Relaxed structures from a DFT study of these cases:
- (1,3-cyclohexadiene)(p-cymene)ruthenium adsorbed on a full inhibitor layer of (dimethylamino)trimethylsilane (bound by SiMe3(NMe2) → SiC5H14N* + ½ H2; 1.9 per nm²) on bare Ru(0001)
- the reaction Ru(cymene)(chd) → C16H21Ru* + H* (by C-H scission; Ru(cymene)(chd) = (1,3-cyclohexadiene)(p-cymene)ruthenium) at a full inhibitor layer of (dimethylamino)trimethylsilane (bound by SiMe3(NMe2) → SiC5H14N* + ½ H2; 1.9 per nm²) on bare Ru(0001)
- (1,3-cyclohexadiene)(p-cymene)ruthenium adsorbed on a full inhibitor layer of (dimethylamino)trimethylsilane (bound by SiMe3(NMe2) → SiC5H14N* + ½ H2; 1.9 per nm²), less one molecule per cell, on bare Ru(0001)
- the reaction Ru(cymene)(chd) → Ru(cymene)* + chd* (Ru(cymene)(chd) = (1,3-cyclohexadiene)(p-cymene)ruthenium) at a full inhibitor layer of (dimethylamino)trimethylsilane (bound by SiMe3(NMe2) → SiC5H14N* + ½ H2; 1.9 per nm²), less one molecule per cell, on bare Ru(0001)

They can include metastable forms and reference structures, such as a clean host or a free molecule. Learned potentials proposed many of the starting structures, and made any amorphous part.

A slab (C31H64N3Ru101Si3), relaxed in r2SCAN+rVV10 with the first 50 atoms held:
202
Lattice="13.485 0 0 -6.7425 11.6784 0 0 0 30" pbc="T T F"
Ru 0 1.557 6
Ru 2.697 1.557 6
Ru 5.394 1.557 6
Ru 8.091 1.557 6
Ru 10.788 1.557 6
Ru -1.349 3.893 6
Ru 1.348 3.893 6
Ru 4.045 3.893 6
Ru 6.742 3.893 6
Ru 9.439 3.893 6
Ru -2.697 6.229 6
Ru 0 6.229 6
Ru 2.697 6.229 6
Ru 5.394 6.229 6
Ru 8.091 6.229 6
Ru -4.046 8.564 6
Ru -1.349 8.564 6
Ru 1.348 8.564 6
Ru 4.045 8.564 6
Ru 6.742 8.564 6
Ru -5.394 10.9 6
Ru -2.697 10.9 6
Ru 0 10.9 6
Ru 2.697 10.9 6
Ru 5.394 10.9 6
Ru 1.348 0.779 8.126
Ru 4.045 0.779 8.126
Ru 6.742 0.779 8.126
Ru 9.439 0.779 8.126
Ru 12.136 0.779 8.126
Ru 0 3.114 8.126
Ru 2.697 3.114 8.126
Ru 5.394 3.114 8.126
Ru 8.091 3.114 8.126
Ru 10.788 3.114 8.126
Ru -1.349 5.45 8.126
Ru 1.348 5.45 8.126
Ru 4.045 5.45 8.126
Ru 6.742 5.45 8.126
Ru 9.439 5.45 8.126
Ru -2.697 7.786 8.126
Ru 0 7.786 8.126
Ru 2.697 7.786 8.126
Ru 5.394 7.786 8.126
Ru 8.091 7.786 8.126
Ru -4.046 10.121 8.126
Ru -1.349 10.121 8.126
Ru 1.348 10.121 8.126
Ru 4.045 10.121 8.126
Ru 6.742 10.121 8.126
Ru 5.399 1.544 10.243
Ru 0.002 1.571 10.233
Ru 2.698 1.565 10.218
Ru 8.103 1.556 10.241
Ru 10.776 1.566 10.227
Ru 5.385 6.244 10.235
Ru 8.068 6.223 10.244
Ru 6.742 8.539 10.248
Ru 1.344 8.554 10.249
Ru -2.697 10.918 10.189
Ru 5.377 10.877 10.238
Ru -1.341 3.887 10.274
Ru 1.341 3.89 10.253
Ru 4.049 3.9 10.253
Ru 6.752 3.894 10.262
Ru 9.436 3.887 10.261
Ru -2.685 6.218 10.265
Ru -0.008 6.232 10.258
Ru 2.702 6.228 10.251
Ru 4.07 8.548 10.261
Ru -4.042 8.557 10.263
Ru -1.34 8.572 10.274
Ru -5.393 10.908 10.253
Ru -0.017 10.888 10.263
Ru 2.702 10.897 10.253
Ru 9.456 0.734 12.268
Ru 1.272 0.767 12.31
Ru 4.015 0.837 12.333
Ru 6.765 0.759 12.274
Ru 12.118 0.757 12.281
Ru 2.721 3.112 12.27
Ru 5.368 3.096 12.296
Ru 10.8 3.109 12.281
Ru -1.339 5.425 12.294
Ru 6.769 5.449 12.346
Ru 9.415 5.443 12.315
Ru 1.361 5.451 12.279
Ru 4.041 5.467 12.288
Ru 2.725 7.744 12.287
Ru -2.707 7.751 12.34
Ru 8.117 7.768 12.312
Ru -4.058 10.136 12.294
Ru 1.363 10.128 12.276
Ru 4.022 10.107 12.297
Ru 6.754 10.152 12.31
Ru 8.112 3.03 12.361
Ru 0.034 3.129 12.395
Ru 0.06 7.778 12.402
Ru -1.357 10.147 12.456
Ru 5.365 7.779 12.69
H 6.848 8.624 13.353
C -2.741 11.043 13.728
C -0.002 0.154 13.969
H -3.756 10.429 14.03
H 12.329 0.366 14.083
C 7.844 5.555 14.208
H -3.166 7.213 14.189
H 5.033 2.797 14.296
H 8.957 5.322 14.279
H 1.297 9.963 14.371
H 6.807 10.798 14.401
Si -1.334 9.136 14.549
H 6.543 1.231 14.555
N 8.087 2.701 14.627
H 1.536 4.78 14.648
N 0.194 8.153 14.603
H 10.059 1.989 14.719
N 0.348 3.039 14.742
H 2.456 3.277 14.683
H 7.733 6.524 14.715
H 2.281 8.491 14.699
H -2.56 11.457 14.721
H 8.19 0.606 14.825
H -0.954 4.681 14.766
C 5.116 7.965 14.799
C 1.339 9.001 14.925
H 4.508 10.077 14.933
H 9.887 3.731 15.013
H 4.618 4.395 14.959
C -2.742 7.922 14.954
C 7.501 1.423 15.063
C 5.313 3.564 15.06
C 1.57 3.779 15.089
Si 7.104 4.118 15.141
C 9.438 2.757 15.202
H -1.693 3.16 15.191
Si 0.449 1.325 15.326
C -0.799 3.753 15.32
H -0.604 6.343 15.254
H -3.614 8.468 15.322
C 4.575 9.11 15.446
H 2.93 1.304 15.472
H 5.835 6.08 15.521
H 1.143 6.496 15.466
C 0.192 7.023 15.524
H 3.217 6.092 15.641
H -2.411 7.227 15.728
C 5.2 6.911 15.799
H 5.083 3.044 16.002
H 1.344 9.287 15.984
H -0.55 11.029 16.018
C 2.107 0.988 16.114
H 7.318 1.422 16.148
H 11.608 1.424 16.24
H 1.69 3.879 16.18
C -1.165 10.14 16.168
H 9.418 2.57 16.285
H -4.544 11.586 16.256
H -0.649 3.974 16.388
C 3.886 6.467 16.432
H -2.134 10.474 16.547
C 12.581 1.1 16.608
H 0.044 7.36 16.561
H 12.499 0.026 16.785
C 4.027 8.917 16.77
C 7.401 4.285 16.984
H 2.198 7.744 16.965
Ru 6.061 8.499 16.967
H -0.698 9.544 16.958
H 2.209 1.471 17.089
H 4.064 5.629 17.115
H 9.432 6.416 17.144
H 8.444 4.499 17.207
C 3.27 7.66 17.159
H -4.352 9.582 17.286
H 3.679 9.823 17.27
H 6.801 5.115 17.36
H 7.111 3.383 17.53
H -2.648 8.479 17.52
H -0.714 1.604 17.56
C -5.244 9.202 17.768
H -6.12 11.168 17.908
C 9.39 6.935 18.11
C 8.169 7.849 18.144
C 7.225 10.119 18.124
H 3.361 7.532 18.242
H -1.943 7.056 18.27
C -2.802 7.732 18.291
C 6.951 7.41 18.733
H 4.933 11.526 18.748
C 6.091 9.703 18.851
H 6.82 6.368 18.987
C 5.947 8.315 19.121
H 8.5 5.223 19.188
H 10.255 5.28 19.193
C 9.353 5.894 19.236
H -2.808 8.242 19.258
C 5.089 10.671 19.403
H 4.127 10.184 19.57
H 5.075 7.957 19.654
H 9.335 6.397 20.206
H 5.438 11.051 20.368

A slab (C26H50N2Ru101Si2), relaxed in r2SCAN+rVV10 with the first 50 atoms held:
181
Lattice="13.485 0 0 -6.7425 11.6784 0 0 0 27.5" pbc="T T F"
Ru 0 1.557 6
Ru 2.697 1.557 6
Ru 5.394 1.557 6
Ru 8.091 1.557 6
Ru 10.788 1.557 6
Ru -1.349 3.893 6
Ru 1.348 3.893 6
Ru 4.045 3.893 6
Ru 6.742 3.893 6
Ru 9.439 3.893 6
Ru -2.697 6.229 6
Ru 0 6.229 6
Ru 2.697 6.229 6
Ru 5.394 6.229 6
Ru 8.091 6.229 6
Ru -4.046 8.564 6
Ru -1.349 8.564 6
Ru 1.348 8.564 6
Ru 4.045 8.564 6
Ru 6.742 8.564 6
Ru -5.394 10.9 6
Ru -2.697 10.9 6
Ru 0 10.9 6
Ru 2.697 10.9 6
Ru 5.394 10.9 6
Ru 1.348 0.779 8.126
Ru 4.045 0.779 8.126
Ru 6.742 0.779 8.126
Ru 9.439 0.779 8.126
Ru 12.136 0.779 8.126
Ru 0 3.114 8.126
Ru 2.697 3.114 8.126
Ru 5.394 3.114 8.126
Ru 8.091 3.114 8.126
Ru 10.788 3.114 8.126
Ru -1.349 5.45 8.126
Ru 1.348 5.45 8.126
Ru 4.045 5.45 8.126
Ru 6.742 5.45 8.126
Ru 9.439 5.45 8.126
Ru -2.697 7.786 8.126
Ru 0 7.786 8.126
Ru 2.697 7.786 8.126
Ru 5.394 7.786 8.126
Ru 8.091 7.786 8.126
Ru -4.046 10.121 8.126
Ru -1.349 10.121 8.126
Ru 1.348 10.121 8.126
Ru 4.045 10.121 8.126
Ru 6.742 10.121 8.126
Ru 0.003 1.566 10.247
Ru 2.694 1.565 10.241
Ru 10.785 1.559 10.245
Ru -0.001 6.224 10.248
Ru 5.405 6.228 10.239
Ru 8.082 6.22 10.244
Ru -4.051 8.556 10.249
Ru -1.339 8.557 10.23
Ru 4.043 8.557 10.227
Ru 6.73 8.558 10.215
Ru -5.388 10.919 10.248
Ru 2.687 10.897 10.248
Ru 5.387 10.907 10.236
Ru 5.401 1.563 10.254
Ru 8.088 1.554 10.263
Ru -1.337 3.889 10.257
Ru 1.347 3.884 10.254
Ru 4.052 3.894 10.268
Ru 6.748 3.921 10.268
Ru 9.431 3.897 10.266
Ru -2.701 6.213 10.257
Ru 2.697 6.218 10.268
Ru 1.336 8.568 10.266
Ru -2.685 10.88 10.254
Ru 0.003 10.877 10.263
Ru 1.342 0.743 12.322
Ru 4.031 0.785 12.271
Ru 6.717 0.758 12.306
Ru 9.471 0.792 12.286
Ru 12.105 0.761 12.263
Ru 2.715 3.107 12.298
Ru 5.39 3.086 12.292
Ru 8.11 3.099 12.313
Ru 10.762 3.131 12.284
Ru -1.331 5.439 12.277
Ru 4.037 5.418 12.327
Ru 9.437 5.444 12.332
Ru 1.358 5.47 12.298
Ru -2.73 7.766 12.336
Ru 0.025 7.758 12.296
Ru 2.668 7.768 12.275
Ru 5.372 7.804 12.345
Ru 8.07 7.828 12.269
Ru -4.069 10.099 12.282
Ru 4.086 10.119 12.258
Ru 6.742 10.109 12.267
Ru -0.006 3.098 12.399
Ru 1.414 10.118 12.394
Ru -1.324 10.155 12.351
Ru 6.786 5.401 12.616
H -1.851 7.627 13.957
H 6.336 0.493 14.232
C 5.386 5.839 14.249
C -1.033 11.207 14.211
H 4.397 5.286 14.289
C 1.19 0.223 14.374
C 5.26 7.289 14.429
H 8.583 0.748 14.62
H 8.124 2.881 14.573
H 5.562 3.151 14.6
H 11.244 3.169 14.625
C -2.785 7.476 14.629
H -6.419 11.272 14.603
H 3.38 11.547 14.628
N -0.124 2.979 14.708
H 2.966 3.334 14.651
H -2.764 5.328 14.672
Ru 8.59 7.225 14.66
H 4.248 7.565 14.727
H 3.533 9.37 14.717
N 1.679 10.313 14.703
H -1.97 11.554 14.682
H 11.836 1.51 14.833
C 6.485 5.082 14.812
H -4.664 11.366 14.752
H 2.163 8.256 14.875
H -3.267 9.596 14.927
H 1.084 4.705 14.958
H -0.652 5.009 14.952
H 5.592 9.953 14.956
C 2.366 11.571 15.049
C -1.474 2.552 15.123
H -0.087 7.698 15.084
C -3.064 6.203 15.245
C 2.552 9.231 15.177
Si 1.093 1.783 15.342
C 6.229 3.674 15.322
C 0.121 4.315 15.292
C 6.259 7.936 15.294
C -3.35 8.592 15.329
Si 0.019 10.222 15.403
C 2.717 2.668 15.492
C 7.497 2.861 15.481
H 3.527 1.937 15.562
H 7.25 1.826 15.701
C 7.366 5.81 15.738
C 5.961 9.325 15.773
C -0.2 8.43 15.89
H 9.187 0.03 16.137
C 7.02 7.119 16.15
H 11.878 2.654 16.209
H 6.837 9.804 16.209
H 8.12 3.232 16.301
H 2.676 9.257 16.272
H 2.728 3.275 16.4
H 0.098 4.277 16.393
H 7.933 5.21 16.438
H -1.162 8.276 16.373
C -4.062 8.28 16.5
H 5.178 9.295 16.543
H 4.623 4.371 16.628
H 0.57 8.224 16.64
C 5.511 3.74 16.678
C -2.928 6.054 16.743
H -4.649 9.087 16.932
H 5.211 2.744 17.01
H -1.863 5.986 17.004
H 6.863 0.459 17.084
H -0.324 0.74 17.142
C 0.57 1.367 17.108
H 10.115 5.103 17.057
H 7.299 7.479 17.13
C -0.019 11.057 17.095
H 6.178 4.159 17.436
C -3.592 7.227 17.471
H -1.004 10.863 17.534
H 1.383 0.796 17.569
H 0.396 2.244 17.738
H 0.72 10.626 17.776
H 9.047 6.879 18.072
H -2.898 7.688 18.188

A slab (C26H50N2Ru101Si2), relaxed in r2SCAN+rVV10 with the first 50 atoms held:
181
Lattice="13.485 0 0 -6.7425 11.6784 0 0 0 27.5" pbc="T T F"
Ru 0 1.557 6
Ru 2.697 1.557 6
Ru 5.394 1.557 6
Ru 8.091 1.557 6
Ru 10.788 1.557 6
Ru -1.349 3.893 6
Ru 1.348 3.893 6
Ru 4.045 3.893 6
Ru 6.742 3.893 6
Ru 9.439 3.893 6
Ru -2.697 6.229 6
Ru 0 6.229 6
Ru 2.697 6.229 6
Ru 5.394 6.229 6
Ru 8.091 6.229 6
Ru -4.046 8.564 6
Ru -1.349 8.564 6
Ru 1.348 8.564 6
Ru 4.045 8.564 6
Ru 6.742 8.564 6
Ru -5.394 10.9 6
Ru -2.697 10.9 6
Ru 0 10.9 6
Ru 2.697 10.9 6
Ru 5.394 10.9 6
Ru 1.348 0.779 8.126
Ru 4.045 0.779 8.126
Ru 6.742 0.779 8.126
Ru 9.439 0.779 8.126
Ru 12.136 0.779 8.126
Ru 0 3.114 8.126
Ru 2.697 3.114 8.126
Ru 5.394 3.114 8.126
Ru 8.091 3.114 8.126
Ru 10.788 3.114 8.126
Ru -1.349 5.45 8.126
Ru 1.348 5.45 8.126
Ru 4.045 5.45 8.126
Ru 6.742 5.45 8.126
Ru 9.439 5.45 8.126
Ru -2.697 7.786 8.126
Ru 0 7.786 8.126
Ru 2.697 7.786 8.126
Ru 5.394 7.786 8.126
Ru 8.091 7.786 8.126
Ru -4.046 10.121 8.126
Ru -1.349 10.121 8.126
Ru 1.348 10.121 8.126
Ru 4.045 10.121 8.126
Ru 6.742 10.121 8.126
Ru 2.699 1.566 10.23
Ru 10.787 1.559 10.248
Ru 9.431 3.879 10.223
Ru 5.407 6.228 10.248
Ru -1.345 8.555 10.241
Ru 4.043 8.56 10.236
Ru 6.723 8.561 10.228
Ru -2.685 10.885 10.248
Ru 2.692 10.9 10.246
Ru 5.385 10.9 10.232
Ru 8.084 1.549 10.263
Ru 0.005 1.569 10.25
Ru 5.4 1.562 10.251
Ru -1.338 3.891 10.255
Ru 1.348 3.883 10.254
Ru 4.047 3.893 10.258
Ru 6.755 3.926 10.27
Ru -2.707 6.223 10.259
Ru 0.002 6.227 10.254
Ru 2.695 6.223 10.26
Ru 8.091 6.236 10.259
Ru -4.056 8.562 10.255
Ru 1.334 8.57 10.267
Ru -5.381 10.917 10.253
Ru -0.002 10.877 10.259
Ru 1.311 0.769 12.329
Ru 4.006 0.788 12.276
Ru 6.71 0.759 12.298
Ru 9.459 0.798 12.287
Ru 12.133 0.757 12.295
Ru 2.709 3.102 12.288
Ru 5.388 3.082 12.292
Ru 8.118 3.1 12.298
Ru 10.768 3.125 12.285
Ru 4.022 5.419 12.328
Ru -1.331 5.462 12.288
Ru 1.353 5.469 12.295
Ru 0.006 7.757 12.304
Ru 2.665 7.777 12.271
Ru 8.052 7.914 12.305
Ru -4.043 10.128 12.284
Ru 4.06 10.106 12.261
Ru 6.774 10.117 12.285
Ru -1.334 10.158 12.342
Ru 0.01 3.145 12.408
Ru 9.543 5.36 12.351
Ru -2.719 7.795 12.382
Ru 5.369 7.811 12.356
Ru 1.414 10.128 12.393
Ru 6.735 5.414 12.528
C 0.123 0.253 14.038
H 12.466 0.422 14.157
H 6.33 0.518 14.212
H 4.332 5.315 14.231
C 5.328 5.882 14.213
Ru 8.783 6.52 14.242
H -2.275 8.02 14.193
C -1.056 11.244 14.18
H 5.502 3.153 14.435
H 7.003 10.911 14.45
C 5.176 7.305 14.519
H 8.501 0.78 14.641
H -1.993 11.593 14.641
H 3.316 11.611 14.638
H 8.064 2.915 14.719
N -0.045 3.094 14.749
H -1.904 4.101 14.741
H 4.144 7.599 14.666
H -3.938 9.958 14.696
N 1.637 10.34 14.697
C 6.404 5.096 14.768
C -3.221 7.874 14.833
H 3.498 9.419 14.753
H 3.061 2.187 14.903
H 11.45 2.349 14.885
H -0.164 7.728 14.89
H 2.136 8.292 14.881
H 1.73 4.232 14.982
H 0.233 5.172 14.984
C 2.299 11.607 15.056
C -1.45 3.217 15.201
C 6.089 3.684 15.227
C 2.509 9.27 15.192
Si 0.665 1.516 15.292
C 0.695 4.238 15.325
H 5.413 9.929 15.272
H -2.396 5.994 15.431
C 6.1 7.897 15.447
C -3.675 9.153 15.392
Si -0.039 10.22 15.363
C 7.322 2.859 15.53
C 7.389 5.784 15.604
C 2.48 1.671 15.673
H 7.04 1.819 15.672
C -3.141 6.735 15.709
C -0.271 8.412 15.742
H 2.893 0.659 15.758
C 7.155 7.17 15.939
C 5.824 9.248 16.02
H 9.119 0.051 16.146
H 4.232 4.223 16.247
H -1.247 8.242 16.186
H -1.509 3.316 16.293
H 2.606 9.297 16.289
H 7.816 3.191 16.448
H 0.667 4.213 16.425
H 7.878 5.186 16.368
H 6.734 9.685 16.435
C 5.186 3.739 16.466
H 0.476 8.138 16.492
H 2.622 2.173 16.634
H 7.763 7.627 16.708
C -3.759 9.362 16.712
H 4.982 2.731 16.834
H 5.089 9.177 16.831
H 12.31 0.812 16.869
C -0.12 1.083 16.95
H 6.808 0.393 17.109
H -4.083 10.331 17.085
C -0.103 10.995 17.081
C -3.36 6.872 17.207
H 5.681 4.304 17.261
H 0.408 0.221 17.37
H 9.206 6.365 17.518
H -1.107 10.813 17.479
H -0.031 1.897 17.676
H -2.558 6.331 17.719
C -3.388 8.326 17.733
H 0.606 10.522 17.767
H -2.404 8.59 18.144
H -4.072 8.395 18.585

A slab (C10H28N2Ru100Si2), relaxed in r2SCAN+rVV10 with the first 50 atoms held:
142
Lattice="13.485 0 0 -6.7425 11.6784 0 0 0 25" pbc="T T F"
Ru 0 1.557 6
Ru 2.697 1.557 6
Ru 5.394 1.557 6
Ru 8.091 1.557 6
Ru 10.788 1.557 6
Ru -1.349 3.893 6
Ru 1.348 3.893 6
Ru 4.045 3.893 6
Ru 6.742 3.893 6
Ru 9.439 3.893 6
Ru -2.697 6.229 6
Ru 0 6.229 6
Ru 2.697 6.229 6
Ru 5.394 6.229 6
Ru 8.091 6.229 6
Ru -4.046 8.564 6
Ru -1.349 8.564 6
Ru 1.348 8.564 6
Ru 4.045 8.564 6
Ru 6.742 8.564 6
Ru -5.394 10.9 6
Ru -2.697 10.9 6
Ru 0 10.9 6
Ru 2.697 10.9 6
Ru 5.394 10.9 6
Ru 1.348 0.779 8.126
Ru 4.045 0.779 8.126
Ru 6.742 0.779 8.126
Ru 9.439 0.779 8.126
Ru 12.136 0.779 8.126
Ru 0 3.114 8.126
Ru 2.697 3.114 8.126
Ru 5.394 3.114 8.126
Ru 8.091 3.114 8.126
Ru 10.788 3.114 8.126
Ru -1.349 5.45 8.126
Ru 1.348 5.45 8.126
Ru 4.045 5.45 8.126
Ru 6.742 5.45 8.126
Ru 9.439 5.45 8.126
Ru -2.697 7.786 8.126
Ru 0 7.786 8.126
Ru 2.697 7.786 8.126
Ru 5.394 7.786 8.126
Ru 8.091 7.786 8.126
Ru -4.046 10.121 8.126
Ru -1.349 10.121 8.126
Ru 1.348 10.121 8.126
Ru 4.045 10.121 8.126
Ru 6.742 10.121 8.126
Ru 2.694 1.565 10.24
Ru 5.395 1.568 10.244
Ru 8.096 1.558 10.244
Ru 6.741 3.893 10.248
Ru -0.003 6.226 10.249
Ru -1.345 8.559 10.228
Ru 4.046 8.567 10.249
Ru -2.698 10.888 10.249
Ru 0.007 10.889 10.249
Ru 5.385 10.891 10.245
Ru 0.006 1.569 10.252
Ru 10.776 1.561 10.252
Ru -1.34 3.888 10.26
Ru 1.347 3.888 10.263
Ru 4.045 3.894 10.256
Ru 9.438 3.897 10.261
Ru -2.699 6.227 10.254
Ru 2.696 6.228 10.256
Ru 5.394 6.231 10.251
Ru 8.092 6.231 10.252
Ru -4.049 8.565 10.252
Ru 1.342 8.571 10.26
Ru 6.742 8.557 10.26
Ru -5.385 10.908 10.256
Ru 2.687 10.896 10.258
Ru 12.124 0.748 12.294
Ru 1.299 0.76 12.335
Ru 4.042 0.769 12.3
Ru 6.722 0.801 12.297
Ru 9.441 0.8 12.296
Ru 2.722 3.121 12.295
Ru 8.1 3.126 12.303
Ru 10.75 3.123 12.298
Ru 5.383 3.155 12.301
Ru 4.047 5.449 12.305
Ru 6.743 5.442 12.305
Ru -1.36 5.48 12.292
Ru 1.354 5.47 12.295
Ru 9.439 5.457 12.305
Ru -2.7 7.785 12.301
Ru -0.017 7.76 12.288
Ru 2.713 7.767 12.293
Ru 5.389 7.778 12.307
Ru 8.099 7.781 12.306
Ru -4.044 10.081 12.3
Ru 4.041 10.093 12.287
Ru 6.759 10.112 12.319
Ru -1.357 10.169 12.331
Ru 0.011 3.144 12.408
Ru 1.368 10.091 12.411
C 0.048 0.222 14.033
C -1.184 11.537 14.019
H 12.397 0.448 14.155
H 6.335 0.712 14.162
H 4.642 0.318 14.454
H 6.866 10.876 14.469
N 0 3.1 14.726
N 1.284 10.06 14.728
H 11.425 2.565 14.841
H -1.734 4.305 14.815
H 8.665 0.407 14.892
H 3.052 2.032 14.935
H 0.45 5.152 14.932
H 1.116 7.948 14.908
H -1.296 8.033 14.855
H 2.772 8.568 14.906
H 3.222 10.882 14.865
H 1.869 4.094 14.954
C -1.382 3.344 15.204
C 2.216 11.091 15.244
Si 0.62 1.481 15.289
C 0.836 4.188 15.286
C 1.752 8.76 15.263
Si -0.434 10.369 15.272
C -1.344 8.788 15.646
C 2.436 1.547 15.697
H 2.784 0.513 15.788
H -2.403 9.038 15.769
H -1.423 3.373 16.3
H 2.242 11.086 16.341
H 0.8 4.181 16.386
H 1.762 8.769 16.362
H -0.988 8.35 16.583
H 2.598 2.043 16.658
H 6.831 0.604 16.816
H 12.185 0.909 16.811
C -0.226 1.073 16.917
C -0.354 11.289 16.907
H 0.213 0.149 17.305
H -1.377 11.417 17.274
H -0.072 1.846 17.676
H 0.196 10.736 17.675

A slab (C26H50N2Ru101Si2), relaxed in r2SCAN+rVV10 with the first 50 atoms held:
181
Lattice="13.485 0 0 -6.7425 11.6784 0 0 0 27.5" pbc="T T F"
Ru 0 1.557 6
Ru 2.697 1.557 6
Ru 5.394 1.557 6
Ru 8.091 1.557 6
Ru 10.788 1.557 6
Ru -1.349 3.893 6
Ru 1.348 3.893 6
Ru 4.045 3.893 6
Ru 6.742 3.893 6
Ru 9.439 3.893 6
Ru -2.697 6.229 6
Ru 0 6.229 6
Ru 2.697 6.229 6
Ru 5.394 6.229 6
Ru 8.091 6.229 6
Ru -4.046 8.564 6
Ru -1.349 8.564 6
Ru 1.348 8.564 6
Ru 4.045 8.564 6
Ru 6.742 8.564 6
Ru -5.394 10.9 6
Ru -2.697 10.9 6
Ru 0 10.9 6
Ru 2.697 10.9 6
Ru 5.394 10.9 6
Ru 1.348 0.779 8.126
Ru 4.045 0.779 8.126
Ru 6.742 0.779 8.126
Ru 9.439 0.779 8.126
Ru 12.136 0.779 8.126
Ru 0 3.114 8.126
Ru 2.697 3.114 8.126
Ru 5.394 3.114 8.126
Ru 8.091 3.114 8.126
Ru 10.788 3.114 8.126
Ru -1.349 5.45 8.126
Ru 1.348 5.45 8.126
Ru 4.045 5.45 8.126
Ru 6.742 5.45 8.126
Ru 9.439 5.45 8.126
Ru -2.697 7.786 8.126
Ru 0 7.786 8.126
Ru 2.697 7.786 8.126
Ru 5.394 7.786 8.126
Ru 8.091 7.786 8.126
Ru -4.046 10.121 8.126
Ru -1.349 10.121 8.126
Ru 1.348 10.121 8.126
Ru 4.045 10.121 8.126
Ru 6.742 10.121 8.126
Ru 0 1.564 10.234
Ru 2.702 1.57 10.237
Ru 8.084 1.561 10.245
Ru 9.437 3.885 10.23
Ru -2.695 6.206 10.232
Ru -4.069 8.563 10.242
Ru -1.324 8.568 10.236
Ru -5.402 10.908 10.238
Ru -2.685 10.894 10.246
Ru 10.78 1.55 10.251
Ru 5.396 1.563 10.254
Ru -1.338 3.897 10.256
Ru 1.348 3.888 10.252
Ru 4.046 3.898 10.256
Ru 6.748 3.904 10.251
Ru -0.004 6.224 10.252
Ru 2.698 6.229 10.262
Ru 5.4 6.233 10.274
Ru 8.094 6.239 10.265
Ru 1.345 8.567 10.274
Ru 4.044 8.554 10.25
Ru 6.732 8.551 10.261
Ru 0.005 10.894 10.25
Ru 2.692 10.89 10.25
Ru 5.386 10.891 10.25
Ru 1.324 0.752 12.293
Ru 4.045 0.798 12.283
Ru 6.746 0.832 12.273
Ru 9.451 0.789 12.284
Ru 12.086 0.761 12.257
Ru 2.719 3.12 12.297
Ru 5.393 3.111 12.311
Ru 8.08 3.127 12.297
Ru 10.767 3.119 12.279
Ru -1.329 5.444 12.285
Ru 1.347 5.456 12.301
Ru -2.693 7.781 12.264
Ru 0.011 7.751 12.303
Ru 2.7 7.762 12.308
Ru 4.071 10.11 12.288
Ru 6.744 10.13 12.342
Ru -4.062 10.159 12.271
Ru -1.363 10.172 12.326
Ru -0.002 3.073 12.389
Ru 3.923 5.378 12.374
Ru 6.804 5.396 12.377
Ru 9.457 5.442 12.359
Ru 8.191 7.819 12.41
Ru 5.389 7.872 12.379
Ru 1.346 10.144 12.375
H -2.8 7.716 14.018
C -3.992 7.547 14.168
C -5.809 11.462 14.161
Ru 5.315 6.174 14.256
C 9.355 6.069 14.401
C -1.612 10.728 14.382
H 6.796 10.792 14.359
H 11.278 3.267 14.503
H 5.214 0.134 14.588
H 9.456 0.201 14.597
H -0.126 7.407 14.577
N 1.333 10.283 14.638
H -4.922 10.951 14.573
H 7.753 0.693 14.74
H 11.571 1.52 14.698
N -0.163 2.723 14.684
H 8.32 5.865 14.653
H 2.119 8.339 14.775
H 3.319 9.635 14.783
H -2.578 10.407 14.79
H 2.925 2.512 14.904
C 11.902 2.514 15.018
H -0.353 4.79 15.043
H 1.303 4.2 15.059
C 2.332 9.344 15.148
C 1.742 11.63 15.062
H -2.182 5.697 15.222
Si 0.8 1.282 15.266
H 7.293 2.874 15.262
Si -0.295 9.859 15.327
C 0.283 3.961 15.361
C -4.07 8.353 15.419
H -4.306 9.411 15.369
H 5.23 9.584 15.379
C 10.255 5.575 15.518
C -0.377 8.001 15.472
C 2.498 1.888 15.696
H 4.835 2.727 15.663
H 10.101 4.508 15.701
H 3.169 1.033 15.825
H -1.397 7.736 15.76
H 3.224 4.812 16.024
H 11.722 2.622 16.097
H 7.505 5.013 16.092
C 4.142 5.385 16.062
C 6.542 5.498 16.1
C 4.073 6.798 16.116
C 6.482 6.902 16.101
H 3.101 7.265 16.128
H 7.395 7.477 16.08
H 8.61 0.008 16.153
C 5.382 4.711 16.153
C 5.25 7.579 16.167
H 2.345 9.34 16.249
C 6.878 2.679 16.257
H 0.29 7.668 16.274
C 5.283 9.069 16.341
H 6.849 1.603 16.41
C 5.47 3.231 16.396
H 0.221 3.863 16.456
H 2.487 2.452 16.63
C -3.827 7.802 16.618
H 12.509 0.278 16.749
C -3.491 6.356 16.824
H 6.224 9.356 16.812
C -0.001 0.75 16.886
H 7.552 3.094 17.013
H 4.465 9.421 16.969
C -0.318 10.412 17.132
H -0.401 11.492 17.262
H 0.657 0.012 17.355
H 9.173 5.89 17.388
H -2.62 6.277 17.488
H -3.912 8.419 17.51
H -0.119 1.577 17.592
H -1.208 9.964 17.588
H 0.545 10.065 17.708
C 4.942 2.933 17.807
H 4.883 1.854 17.973
H 3.952 3.359 17.974
H 5.617 3.357 18.555
